Relaxed surfaces of ZnGeP2 (I-42d)

Miller indices refer to the conventional cell with roughly a = 5.5 Å, c = 10.7 Å. A slab's termination, or an adsorbate's site, needn't be the most stable one. Unless it was free, the lattice is the bulk crystal's, which may come from another functional.

A (110) slab (6 Ge, 12 P and 6 Zn atoms), relaxed in r2SCAN:
24
Lattice="6.6038 0 0 -2.1114 6.2572 0 0 0 23.6007" pbc="T T F"
P 2.259 5.52 6.639
P -0.053 2.337 6.926
Ge 6.276 0.089 7.402
Zn 2.054 3.341 7.4
Zn 1.327 6.198 8.767
Ge -1.001 3.108 8.902
P -0.925 5.442 8.867
P 3.415 2.298 8.971
P 0.098 2.332 10.833
P 2.338 5.401 10.794
Zn -2.045 6.235 10.837
Ge 2.318 3.066 10.89
Ge 1.262 6.195 12.711
P 3.394 2.273 12.807
Zn -0.99 3.107 12.764
P -0.957 5.46 12.768
P 2.359 5.427 14.629
P 0.13 2.314 14.734
Ge -2.056 6.236 14.699
Zn 2.383 3.069 14.834
Zn 3.109 0.213 16.201
Ge 5.22 3.218 16.199
P -1.109 5.465 16.675
P 3.315 2.392 16.962

A (001) slab (12 Ge, 24 P and 12 Zn atoms), relaxed in r2SCAN:
48
Lattice="5.4467 0 0 0 10.8934 0 0 0 30.0331" pbc="T T F"
P 3.545 1.944 6.914
P 1.872 3.442 6.897
Ge 5.439 2.698 8.234
Ge 0.653 8.745 8.43
Zn 3.008 0.359 8.508
Zn 2.435 5.004 8.501
P 1.268 6.776 9.52
P 4.156 9.509 9.597
P 1.231 1.315 9.686
P 4.2 4.088 9.68
Zn 2.709 8.16 10.905
Zn 2.695 2.724 10.957
Ge 5.427 5.494 11.015
Ge 5.385 10.882 11.049
P 1.34 4.12 12.325
P 4.04 6.821 12.329
P 1.341 9.523 12.32
P 4.025 1.346 12.354
Zn 5.415 2.73 13.663
Ge 2.695 5.451 13.672
Zn 5.418 8.178 13.68
Ge 2.677 10.885 13.684
P 1.33 1.362 15.017
P 4.034 4.087 15.011
P 1.35 6.808 15.017
P 4.034 9.53 15.022
Ge 2.677 2.732 16.349
Zn 5.418 5.439 16.353
Ge 2.695 8.166 16.361
Zn 5.415 10.887 16.37
P 4.025 1.378 17.679
P 1.341 4.093 17.713
P 4.04 6.796 17.704
P 1.34 9.497 17.708
Ge 5.385 2.735 18.984
Ge 5.427 8.123 19.018
Zn 2.695 -0.001 19.076
Zn 2.709 5.457 19.128
P 1.231 1.408 20.347
P 4.156 4.108 20.436
P 4.2 9.529 20.353
P 1.268 6.84 20.513
Zn 3.008 2.365 21.525
Zn 2.435 8.613 21.532
Ge 0.653 4.872 21.604
Ge 5.439 0.025 21.799
P 3.545 0.779 23.119
P 1.872 10.175 23.136

A (102) slab (12 Ge, 24 P and 12 Zn atoms), relaxed in r2SCAN:
48
Lattice="5.4467 0 0 0 15.2896 0 0 0 23.5269" pbc="T T F"
P 4.032 1.984 6.665
P 4.133 5.717 6.798
P 3.925 13.365 6.757
P 4.025 9.454 6.918
Zn 5.106 15.284 7.325
Ge 5.133 3.735 7.417
Zn 5.157 11.505 7.363
Ge 5.198 7.597 7.514
Zn 2.864 1.85 8.788
Zn 2.789 5.673 8.839
Ge 2.857 13.348 8.771
P 1.43 3.761 8.922
Ge 2.778 9.569 8.896
P 1.456 11.461 8.893
P 1.455 15.239 8.857
P 1.483 7.613 8.961
P 4.196 1.839 10.772
P 4.176 5.637 10.777
P 4.133 9.508 10.809
Zn 0.085 11.428 10.826
P 4.141 13.343 10.766
Ge 0.101 15.209 10.782
Ge 0.096 3.744 10.858
Zn 0.051 7.59 10.886
Zn 2.774 1.82 12.641
P 1.452 3.774 12.749
Ge 2.82 5.666 12.669
Ge 2.825 9.491 12.745
Zn 2.808 13.272 12.701
P 1.41 15.192 12.718
P 1.473 7.571 12.755
P 1.417 11.357 12.761
P 4.206 1.797 14.566
P 4.154 5.65 14.605
P 4.179 13.24 14.634
Ge 0.055 15.132 14.631
Zn 0.065 3.737 14.688
Zn 0.141 7.56 14.738
P 4.179 9.461 14.669
Ge 0.134 11.352 14.756
Ge 2.475 1.814 16.013
Ge 2.409 5.675 16.11
Zn 2.383 9.416 16.202
Zn 2.434 13.195 16.164
P 1.302 15.246 16.609
P 1.41 3.693 16.729
P 1.202 11.335 16.77
P 1.309 7.427 16.862

A (211) slab (10 Ge, 20 P and 10 Zn atoms), relaxed in r2SCAN with the first 14 atoms held:
40
Lattice="6.6038 0 0 -0.1348 10.1452 0 0 0 25.5002" pbc="T T F"
P 2.136 2.174 10.82
Ge 3.167 7.952 11.127
P 0.964 8.67 11.404
Ge 2.111 4.327 11.721
P 6.512 5.032 12.028
Zn 1.056 0.701 12.315
P 5.438 1.431 12.631
Zn 6.469 7.221 12.908
P 4.247 7.963 13.195
Ge 5.413 3.596 13.502
P 3.21 4.313 13.779
Ge 4.223 10.115 14.096
P 2.154 0.676 14.403
Zn 3.167 6.49 14.69
Ge 4.492 3.707 7.02
P 2.159 3.586 7.165
P 0.854 0.088 7.697
P 6.33 6.605 8.152
Zn 2.8 9.672 8.232
Zn 1.734 5.551 8.399
Ge 1.057 2.24 8.71
P 5.431 2.878 9.01
Ge -0.039 8.59 9.25
Zn 5.503 5.143 9.832
P 4.394 9.398 9.769
P 3.22 5.79 10.247
Zn 4.357 1.506 10.533
P 0.966 7.244 14.879
Zn 2.19 2.843 15.356
P -0.043 3.619 15.603
Ge 0.932 9.29 15.934
P 5.427 0.03 16.216
Ge 0.007 5.82 16.38
P 4.455 6.516 16.741
Zn 5.013 2.336 16.75
Zn 3.869 8.674 17.27
P 2.977 2.845 17.694
Ge 3.022 5.06 17.659
P 1.711 8.617 18.109
P 1.24 6.42 18.342

A (100) slab (8 Ge, 16 P and 8 Zn atoms), relaxed in r2SCAN:
32
Lattice="5.4467 0 0 0 10.7288 0 0 0 24.8334" pbc="T T F"
P 0.639 1.014 7.03
P 4.495 10.153 6.954
Ge 2.657 0.16 8.354
Ge 5.003 2.777 8.379
Zn 5.151 8.529 8.499
Zn 3.26 4.628 8.671
P 1.267 3.875 9.628
P 4.147 6.663 9.58
P 1.492 9.351 9.686
P 3.947 1.357 9.871
Ge 0.087 5.343 11.003
Ge 2.776 7.971 11.023
Zn 5.427 10.678 11.012
Zn 2.606 2.686 11.173
P 4.113 4.012 12.407
P 1.44 6.646 12.358
P 4.058 9.376 12.426
P 1.283 1.281 12.476
Zn 0.117 8.05 13.66
Ge 5.394 2.606 13.81
Zn 2.743 5.314 13.822
Ge 2.636 10.708 13.831
P 4.223 6.721 14.963
P 1.232 3.986 15.147
P 1.457 9.239 15.206
P 4.023 1.299 15.253
Zn 4.91 9.992 16.163
Zn 3.019 3.164 16.334
Ge 0.067 5.524 16.479
Ge 3.167 8.141 16.454
P 2.085 6.378 17.803
P 3.675 4.788 17.88

A (116) slab (14 Ge, 28 P and 14 Zn atoms), relaxed in r2SCAN with the first 24 atoms held:
56
Lattice="7.7028 0 0 0 12.7388 0 0 0 24.0834" pbc="T T F"
Ge 1.926 1.642 10.214
Zn 5.777 1.642 10.214
Ge 0 8.011 10.214
Zn 3.851 8.011 10.214
P 1.942 3.939 10.626
P 5.761 3.968 10.612
P 3.868 10.337 10.612
P 7.687 10.308 10.626
Zn 0 4.518 11.836
Ge 3.851 4.518 11.836
Zn 1.926 10.887 11.836
Ge 5.777 10.887 11.836
P 5.793 0.445 12.248
P 1.91 0.475 12.234
P 0.016 6.844 12.234
P 3.835 6.815 12.248
Ge 0 1.025 13.457
Zn 3.851 1.025 13.457
Ge 1.926 7.394 13.457
Zn 5.777 7.394 13.457
P 7.687 3.321 13.87
P 3.868 3.351 13.856
P 1.942 9.691 13.87
P 5.761 9.72 13.856
P 3.925 4.838 7.095
P 5.704 11.207 7.095
P 7.649 4.668 7.241
P 1.98 11.037 7.241
Ge 0.833 2.623 7.329
Ge 1.093 8.993 7.329
Zn 3.399 2.676 7.462
Zn 6.229 9.045 7.462
Ge 5.724 5.046 8.498
Zn 2.011 5.167 8.468
Ge 3.905 11.416 8.498
Zn 7.617 11.536 8.468
P 3.843 1.003 9.024
P 0.015 1.138 8.986
P 5.785 7.372 9.024
P 1.91 7.508 8.986
Ge 5.726 3.741 15.125
Zn 1.941 3.886 15.119
Ge 3.903 10.11 15.125
Zn 7.687 10.256 15.119
P 5.646 6.045 15.473
P 3.982 12.414 15.473
P 1.803 6.289 15.581
P 0.123 12.658 15.581
Ge 2.192 0.77 16.27
Ge 7.437 7.14 16.27
Zn 5.809 0.79 16.388
Zn 3.819 7.16 16.388
P 2.794 2.759 17.145
P 6.834 9.129 17.145
P 5.029 2.795 17.211
P 4.6 9.164 17.211

A (101) slab (12 Ge, 24 P and 12 Zn atoms), relaxed in r2SCAN with the first 24 atoms held:
48
Lattice="6.6038 0 0 -2.1114 9.924 0 0 0 29.1172" pbc="T T F"
Zn 4.358 1.017 11.22
Zn 0 5.979 11.22
P 3.278 3.025 11.827
P -1.08 7.987 11.827
Zn 1.056 2.512 12.434
Zn 3.302 7.473 12.434
P -0.043 4.504 13.061
P 2.203 9.466 13.061
Ge 4.358 4.006 13.648
Ge 0 8.968 13.648
P 1.013 1.011 14.255
P 3.259 5.973 14.255
Ge 5.413 0.539 14.862
Ge 1.056 5.501 14.862
P 4.333 2.523 15.449
P -0.024 7.484 15.449
Zn 2.111 2.034 16.076
Zn 4.358 6.996 16.076
P 1.031 4.042 16.683
P 3.278 9.004 16.683
Zn 5.413 3.528 17.29
Zn 1.056 8.49 17.29
P 2.068 0.558 17.918
P 4.314 5.52 17.918
P 1.495 6.229 7.265
P 2.027 4.181 8.011
Zn -0.675 6.705 7.975
P 4.512 8.528 8.084
Ge 2.37 7.836 8.849
Ge 0.236 3.271 9.206
P 1.261 9.905 9.221
P 5.377 4.962 9.413
Ge -0.894 9.383 9.902
Ge 3.209 4.552 10.08
P 0.038 1.448 10.544
P 2.216 6.498 10.722
Ge 6.513 0.053 18.52
Ge 2.129 4.973 18.521
P 5.312 1.982 19.089
P 0.936 6.951 19.131
Ge -1.3 6.558 19.801
Ge 3.229 1.124 19.865
P 2.078 3.274 20.288
Zn 2.134 8.538 20.309
P 4.437 8.668 20.457
Zn -0.254 3.41 20.6
Zn 3.644 4.393 21.411
P -0.995 5.307 21.769

A (213) slab (24 Ge, 48 P and 24 Zn atoms), relaxed in r2SCAN with the first 36 atoms held:
96
Lattice="12.1792 0 0 -2.4358 12.981 0 0 0 26.2794" pbc="T T F"
P -0.589 5.559 10.996
P -1.807 12.05 10.996
Zn 9.743 4.114 11.257
Zn 8.525 10.604 11.257
P 1.837 2.674 11.525
P 0.619 9.164 11.525
Zn 0 1.211 11.76
Zn -1.218 7.702 11.76
P 3.024 6.256 12.02
P 1.807 12.747 12.02
Ge 1.218 4.799 12.263
Ge 0 11.29 12.263
P 5.47 3.337 12.498
P 4.253 9.827 12.498
Ge 3.654 1.897 12.766
Ge 2.436 8.387 12.766
P 7.937 0.44 13.01
P 6.719 6.93 13.01
Zn 4.872 5.485 13.27
Zn 3.654 11.975 13.27
P 9.145 4.045 13.538
P 7.927 10.536 13.538
Zn 7.308 2.583 13.773
Zn 6.09 9.073 13.773
P 11.55 1.137 14.033
P 10.332 7.628 14.033
Ge 8.525 6.171 14.276
Ge 7.308 12.661 14.276
P 0.599 4.708 14.511
P -0.619 11.198 14.511
Ge 10.961 3.268 14.78
Ge 9.743 9.759 14.78
P 3.065 1.811 15.023
P 1.847 8.302 15.023
Zn 1.218 0.366 15.283
Zn 0 6.856 15.283
P 9.804 2.876 6.663
P 0.096 0.033 7.411
P -1.069 6.464 7.528
Zn 8.158 2.032 7.845
P 1.052 3.454 7.979
Zn 9.482 4.797 8.006
P -0.274 9.981 7.954
Ge 11.369 2.106 8.226
Zn 8.134 11.928 8.402
P 4.708 3.843 8.513
P 3.451 10.255 8.46
Ge 10.549 8.362 8.67
Ge 0.512 5.469 8.995
Ge -0.785 12.062 8.973
Zn 4.466 6.043 9.061
Zn 3.075 12.381 9.081
P 5.92 7.838 9.249
Zn 2.831 2.766 9.382
Zn 1.615 9.175 9.385
P 6.91 1.254 9.548
P 3.538 0.352 9.705
P 2.396 6.791 9.746
P 8.01 4.858 9.919
P 6.686 11.341 10.034
Ge 4.886 9.725 10.14
Ge 6.129 3.411 10.191
P 10.476 1.993 10.461
P 9.181 8.478 10.503
Ge 7.407 6.952 10.722
Ge 8.704 0.527 10.804
P 4.166 5.431 15.404
P 3.063 11.936 15.504
Zn 2.383 3.915 15.772
Zn 1.229 10.483 15.817
P 5.376 9.117 16.05
P 6.58 2.593 16.091
Ge 3.709 7.528 16.239
Ge 4.862 1.034 16.285
P 6.6 12.495 16.513
P 7.871 6.073 16.552
Zn 8.573 1.751 16.834
Ge 5.911 4.75 16.758
Zn 7.352 8.31 16.838
P 10.397 3.137 17.055
P 9.26 9.601 17.059
Ge 4.665 11.167 17.159
Zn 8.662 11.804 17.321
Zn 9.963 5.37 17.378
P 0.577 0.373 17.645
P -0.541 6.949 17.67
P 1.586 3.693 18.049
Ge 1.39 5.902 18.234
P 0.728 10.37 18.175
Ge 0.154 12.517 18.283
P 4.404 0.939 18.574
P 3.476 6.872 18.551
Ge -0.255 2.364 18.741
Zn 3.73 3.172 18.665
Ge -1.224 9.079 18.718
P 4.937 5.189 18.869
